Relaxed structures: KNbO3/Ba0.5Ca0.5TiO3 on PbTiO3(001)

Each layer is strained to the substrate's lattice, and an alloy is one ordered cell. In a superlattice, the layers' middles were held while the interfaces relaxed.

Bulk Ba0.5Ca0.5TiO3, strained in its (001) plane, started from a⁻a⁻c⁺ tilts (Ba0.5Ca0.5TiO3), relaxed in r2SCAN:
{"group": "P2_1/m", "cell": {"a": 5.564, "b": 7.813, "c": 5.564, "beta": 90.0}, "sites": [["Ba", "2e", 0.498, 0.25, 0.0021], ["Ca", "2e", 0.009, 0.75, 0.4909], ["O", "2e", 0.0144, 0.75, 0.0278], ["O", "2e", 0.472, 0.75, 0.4857], ["O", "4f", 0.2374, 0.0193, 0.2626], ["O", "4f", 0.2497, 0.0001, 0.7497], ["Ti", "2a", 0, 0, 0], ["Ti", "2d", 0.5, 0, 0.5]]}

Bulk Ba0.5Ca0.5TiO3, strained in its (001) plane, started from a⁻a⁻c⁻ tilts (Ba0.5Ca0.5TiO3), relaxed in r2SCAN:
{"group": "P2/c", "cell": {"a": 5.564, "b": 5.564, "c": 7.815, "beta": 90.0}, "sites": [["Ba", "2f", 0.5, 0.4988, 0.75], ["Ca", "2e", 0, 0.008, 0.25], ["O", "2e", 0, 0.4698, 0.25], ["O", "2f", 0.5, 0.0158, 0.25], ["O", "4g", 0.2435, 0.2436, 0.5107], ["O", "4g", 0.2436, 0.2438, 0.9893], ["Ti", "2c", 0, 0.5, 0], ["Ti", "2d", 0.5, 0, 0]]}

A superlattice of the two layers (5 Ba, 6 Ca, 13 K, 13 Nb, 72 O and 11 Ti atoms), relaxed in r2SCAN:
120
Lattice="5.564 0 0 0 5.564 0 0 0 47.617" pbc="T T T"
O 1.368 1.435 0.013
O 1.379 4.215 0.038
Ti 0.01 5.475 0.008
O 4.205 1.446 0.089
O 4.205 4.197 0.108
O 0.056 0.131 1.965
Ca 0.048 2.58 2.035
O 2.664 2.771 1.988
Ba 2.79 5.532 1.975
O 4.234 4.148 3.821
O 4.195 1.447 3.895
Ti 2.781 2.707 3.919
O 1.38 4.193 3.944
Ti 5.562 5.446 3.917
O 1.339 1.487 4.026
Ca 5.491 2.649 5.888
O 2.94 2.843 5.874
Ba 2.77 5.546 5.869
O 5.488 5.531 5.866
O 1.321 1.461 7.662
Ti 0 0 7.813
O 4.174 1.392 7.813
Ti 2.782 2.782 7.813
O 1.39 4.172 7.812
O 4.243 4.103 7.963
O 0.08 0.155 9.766
Ca 0.05 2.731 9.766
O 2.626 2.703 9.766
Ba 2.793 5.553 9.766
O 4.243 4.103 11.568
Ti 0 0 11.719
O 4.174 1.392 11.718
Ti 2.782 2.782 11.719
O 1.39 4.172 11.719
O 1.321 1.461 11.87
Ba 2.771 0.011 13.672
Ca 5.514 2.833 13.672
O 2.938 2.861 13.672
O 5.484 5.409 13.672
O 1.382 1.452 15.504
O 4.237 1.415 15.612
Ti 2.681 2.783 15.625
O 1.418 4.165 15.639
Ti 5.482 5.557 15.637
O 4.266 4.136 15.764
O 0.056 0.159 17.589
O 2.812 2.716 17.591
Ca 5.316 2.709 17.575
Ba 2.735 5.557 17.616
O 4.278 4.136 19.435
Ti 5.469 0.019 19.535
Ti 2.636 2.787 19.549
O 1.389 4.143 19.537
O 4.254 1.438 19.564
O 1.368 1.46 19.648
Ca 5.37 2.866 21.251
K 2.741 0.024 21.439
O 2.944 2.845 21.514
O 5.544 5.443 21.515
O 1.278 1.542 23.336
O 4.103 1.274 23.478
Nb 2.712 2.803 23.471
O 4.385 3.992 23.472
O 1.569 4.312 23.499
Nb 5.494 5.553 23.465
O 0.028 0.011 25.497
K 0.006 2.763 25.509
O 2.783 2.759 25.487
K 2.793 5.558 25.519
O 1.375 1.406 27.517
O 4.167 1.397 27.513
Nb 2.834 2.747 27.511
O 1.376 4.167 27.51
O 4.145 4.197 27.495
Nb 0.054 5.529 27.504
K 0.012 2.774 29.526
O 2.787 2.785 29.52
K 2.794 5.556 29.526
O 5.563 5.561 29.522
Nb 0 0 31.535
O 1.39 1.392 31.535
O 4.172 1.39 31.536
Nb 2.782 2.782 31.535
O 1.392 4.174 31.535
O 4.174 4.172 31.536
O 0.001 0 33.546
K 2.782 0 33.546
K 0 2.782 33.546
O 2.781 2.782 33.546
Nb 0 0 35.556
O 1.39 1.392 35.557
O 4.172 1.39 35.555
Nb 2.782 2.782 35.556
O 1.392 4.174 35.557
O 4.174 4.172 35.555
K 2.782 0 37.566
O 5.563 0 37.566
K 0 2.782 37.566
O 2.783 2.782 37.566
Nb 2.79 2.731 39.521
O 1.379 1.431 39.574
O 4.172 1.426 39.578
O 1.403 4.196 39.577
O 4.149 4.201 39.581
Nb 0.009 5.51 39.629
O 0.003 0.005 41.566
K 2.782 0.008 41.586
K -0.001 2.78 41.587
O 2.775 2.781 41.598
Nb 2.778 2.842 43.51
O 1.406 1.362 43.616
O 4.159 1.363 43.6
O 1.381 4.144 43.607
O 4.186 4.142 43.59
Nb 5.557 0.059 43.696
K 0.001 2.785 45.632
O 2.804 2.798 45.619
K 2.78 5.56 45.622
O 5.542 5.562 45.611
Nb 2.784 2.72 47.524
